Relaxed surfaces of AlTiRe2 (Fm-3m)

Miller indices refer to the conventional cell with roughly a = 6.1 Å. A slab's termination, or an adsorbate's site, needn't be the most stable one. Unless it was free, the lattice is the bulk crystal's, which may come from another functional.

A (110) slab (7 Al, 14 Re and 7 Ti atoms), relaxed in r2SCAN:
28
Lattice="4.3499 0 0 0 6.1516 0 0 0 27.7496" pbc="T T F"
Ti 3.811 3.063 7.122
Al 3.824 6.139 7.05
Re 1.629 1.47 7.533
Re 1.629 4.655 7.533
Re 0.095 1.53 9.344
Re 0.095 4.595 9.344
Al 2.272 3.063 9.612
Ti 2.274 6.139 9.674
Re 2.212 1.543 11.716
Ti 0.045 3.063 11.678
Re 2.212 4.583 11.716
Al 0.045 6.139 11.693
Re 4.349 1.527 13.871
Al 2.174 3.063 13.871
Re 4.349 4.598 13.871
Ti 2.174 6.139 13.871
Re 2.136 1.543 16.025
Re 2.136 4.583 16.025
Al 4.303 6.139 16.049
Ti 4.303 3.063 16.064
Al 2.076 3.063 18.13
Ti 2.074 6.139 18.068
Re 4.253 1.53 18.397
Re 4.253 4.595 18.397
Re 2.719 1.47 20.209
Re 2.719 4.655 20.209
Ti 0.537 3.063 20.619
Al 0.524 6.139 20.691

A (311) slab (14 Al, 28 Re and 14 Ti atoms), relaxed in r2SCAN:
56
Lattice="4.3499 0 0 0 14.4269 0 0 0 27.6835" pbc="T T F"
Al 0 0.221 7.431
Re 2.175 7.039 7.665
Re 0 12.167 8.052
Ti 0 9.388 8.287
Ti 2.175 1.99 8.419
Re 2.175 13.539 8.497
Re 0 6.62 8.726
Al 2.175 11.095 9.249
Al 0 3.998 9.272
Re 2.175 8.498 9.536
Re 0 1.388 9.623
Ti 2.175 5.775 10.173
Ti 0 13.166 10.278
Re 0 10.505 10.531
Re 2.175 3.222 10.631
Al 2.175 0.577 10.944
Al 0 7.923 11.064
Re 2.175 12.446 11.535
Re 0 5.288 11.56
Ti 0 2.671 11.997
Ti 2.175 9.844 12.017
Re 2.175 7.211 12.424
Re 0 0.065 12.527
Al 2.175 4.599 12.931
Al 0 11.771 12.869
Re 2.175 1.919 13.304
Re 0 9.155 13.391
Ti 0 6.558 13.842
Ti 2.175 13.771 13.842
Re 0 3.961 14.293
Re 2.175 11.197 14.379
Al 0 1.344 14.815
Al 2.175 8.516 14.753
Re 0 13.05 15.156
Re 2.175 5.904 15.259
Ti 2.175 3.271 15.667
Ti 0 10.444 15.687
Re 2.175 0.669 16.148
Re 0 7.827 16.124
Al 0 5.192 16.619
Al 2.175 12.538 16.74
Re 2.175 9.894 17.053
Re 0 2.61 17.153
Ti 0 14.377 17.406
Ti 2.175 7.34 17.51
Re 2.175 4.617 18.148
Re 0 11.727 18.06
Al 2.175 2.021 18.434
Al 0 9.117 18.412
Re 0 6.495 18.957
Re 2.175 14.003 19.187
Ti 2.175 11.125 19.265
Ti 0 3.727 19.396
Re 0 0.948 19.632
Re 2.175 6.076 20.018
Al 0 12.894 20.253

A (210) slab (16 Al, 32 Re and 16 Ti atoms), relaxed in r2SCAN with the first 20 atoms held:
64
Lattice="6.1516 0 0 0 13.7555 0 0 0 25.7044" pbc="T T F"
Al 0 1.376 11.477
Ti 3.076 1.376 11.477
Ti 0 8.253 11.477
Al 3.076 8.253 11.477
Re 1.538 6.19 12.164
Re 4.614 6.19 12.164
Re 1.538 13.068 12.164
Re 4.614 13.068 12.164
Ti 0 4.127 12.852
Al 3.076 4.127 12.852
Al 0 11.004 12.852
Ti 3.076 11.004 12.852
Re 1.538 2.063 13.54
Re 4.614 2.063 13.54
Re 1.538 8.941 13.54
Re 4.614 8.941 13.54
Ti 0 0 14.228
Al 3.076 0 14.228
Al 0 6.878 14.228
Ti 3.076 6.878 14.228
Al 0 13.513 7.546
Ti 3.076 13.557 7.608
Re 1.306 5.06 8.254
Re 4.846 5.06 8.254
Al 0 9.261 8.373
Re 1.479 11.427 8.393
Re 4.672 11.427 8.393
Ti 3.076 9.119 8.543
Al 3.076 2.859 8.608
Ti 0 2.762 8.689
Re 1.557 0.716 9.328
Re 4.595 0.716 9.328
Re 1.353 7.26 9.332
Re 4.799 7.26 9.332
Ti 3.076 5.44 10.204
Al 3.076 12.522 10.217
Ti 0 12.546 10.252
Al 0 5.349 10.398
Re 1.55 10.351 10.5
Re 4.602 10.351 10.5
Re 1.553 3.402 10.719
Re 4.599 3.402 10.719
Re 1.523 11.729 14.985
Re 4.629 11.729 14.985
Re 1.526 4.78 15.204
Re 4.626 4.78 15.204
Al 3.076 9.782 15.307
Al 0 2.609 15.488
Ti 3.076 2.585 15.452
Ti 0 9.691 15.501
Re 1.519 0.66 16.376
Re 4.633 0.66 16.376
Re 1.723 7.871 16.372
Re 4.429 7.871 16.372
Ti 3.076 12.369 17.016
Al 0 12.272 17.097
Ti 0 6.012 17.161
Re 1.596 3.704 17.311
Re 4.555 3.704 17.311
Al 3.076 5.87 17.332
Re 1.77 10.071 17.451
Re 4.382 10.071 17.451
Ti 0 1.574 18.097
Al 3.076 1.618 18.158

A (100) slab (5 Al, 10 Re and 5 Ti atoms), relaxed in r2SCAN with the first 8 atoms held:
20
Lattice="4.3499 0 0 0 4.3499 0 0 0 28.5412" pbc="T T F"
Re 2.175 0 11.964
Re 0 2.175 11.964
Al 0 0 13.502
Ti 2.175 2.175 13.502
Re 2.175 0 15.04
Re 0 2.175 15.04
Ti 0 0 16.577
Al 2.175 2.175 16.577
Al 4.347 0 7.514
Ti 2.169 2.175 7.499
Re 2.173 0 8.886
Re 4.345 2.175 8.888
Al 2.173 2.175 10.413
Ti 4.349 0 10.46
Re 4.249 2.175 18.143
Re 2.262 0 18.164
Al 0.145 0 19.596
Ti 1.988 2.175 19.621
Re 2.567 0 21.137
Re 3.935 2.175 21.092

A (211) slab (9 Al, 18 Re and 9 Ti atoms), relaxed in r2SCAN:
36
Lattice="4.3499 0 0 0 10.655 0 0 0 24.7456" pbc="T T F"
Ti 2.175 4.847 7.23
Al 2.175 10.248 7.171
Re 2.175 7.611 7.631
Re 2.175 2.256 7.711
Al 0 6.101 8.309
Re 0 8.75 8.284
Ti 0 0.711 8.385
Re 0 3.505 8.39
Re 2.175 6.648 9.813
Re 2.175 1.288 9.867
Al 2.175 3.984 9.881
Ti 2.175 9.289 9.865
Re 0 2.638 10.897
Re 0 7.959 10.867
Al 0 0.007 11.215
Ti 0 5.325 11.171
Ti 2.175 1.776 12.373
Re 2.175 4.443 12.368
Al 2.175 7.103 12.373
Re 2.175 9.764 12.377
Al 0 3.545 13.53
Ti 0 8.882 13.575
Re 0 0.913 13.849
Re 0 6.247 13.879
Re 2.175 2.263 14.879
Ti 2.175 4.917 14.881
Re 2.175 7.558 14.933
Al 2.175 10.222 14.865
Re 0 0.046 16.355
Ti 0 2.841 16.361
Al 0 8.105 16.436
Re 0 5.457 16.462
Re 2.175 1.295 17.035
Re 2.175 6.596 17.115
Ti 2.175 9.36 17.516
Al 2.175 3.958 17.575

A (111) slab (12 Al, 24 Re and 12 Ti atoms), relaxed in r2SCAN with the first 21 atoms held:
48
Lattice="7.5342 0 0 3.7671 6.5248 0 0 0 28.9066" pbc="T T F"
Al 2.511 0 11.79
Al 6.278 2.175 11.79
Al 2.511 4.35 11.79
Re 5.023 0 12.677
Re 1.256 2.175 12.677
Re 5.023 4.35 12.677
Ti 0 0 13.565
Ti 3.767 2.175 13.565
Ti 7.534 4.35 13.565
Re 2.511 0 14.453
Re 6.278 2.175 14.453
Re 2.511 4.35 14.453
Al 5.023 0 15.341
Al 1.256 2.175 15.341
Al 5.023 4.35 15.341
Re 0 0 16.229
Re 3.767 2.175 16.229
Re 7.534 4.35 16.229
Ti 2.511 0 17.117
Ti 6.278 2.175 17.117
Ti 2.511 4.35 17.117
Re 5.022 0 7.795
Re 5.023 4.349 7.795
Al 0.192 0.332 8.194
Al 3.385 2.175 8.198
Al 7.725 4.019 8.198
Re 5.962 2.174 8.837
Re 2.67 4.625 8.833
Re 6.436 6.251 8.837
Ti 1.255 2.174 9.962
Ti 5.021 0 10.209
Ti 5.024 4.348 10.209
Re 0.007 0.012 10.874
Re 3.752 2.174 10.882
Re 7.541 4.337 10.882
Re 4.975 0 18.121
Re 1.278 2.213 18.12
Re 5.047 4.308 18.121
Al 3.764 6.52 18.595
Al 3.766 2.176 18.987
Al 7.535 4.35 18.987
Re 2.222 0.001 19.786
Re 6.424 1.925 19.786
Re 2.654 4.597 19.79
Ti 1.434 2.483 20.647
Ti 5.201 4.039 20.644
Ti 8.431 6.524 20.644
Re 0 0 21.054
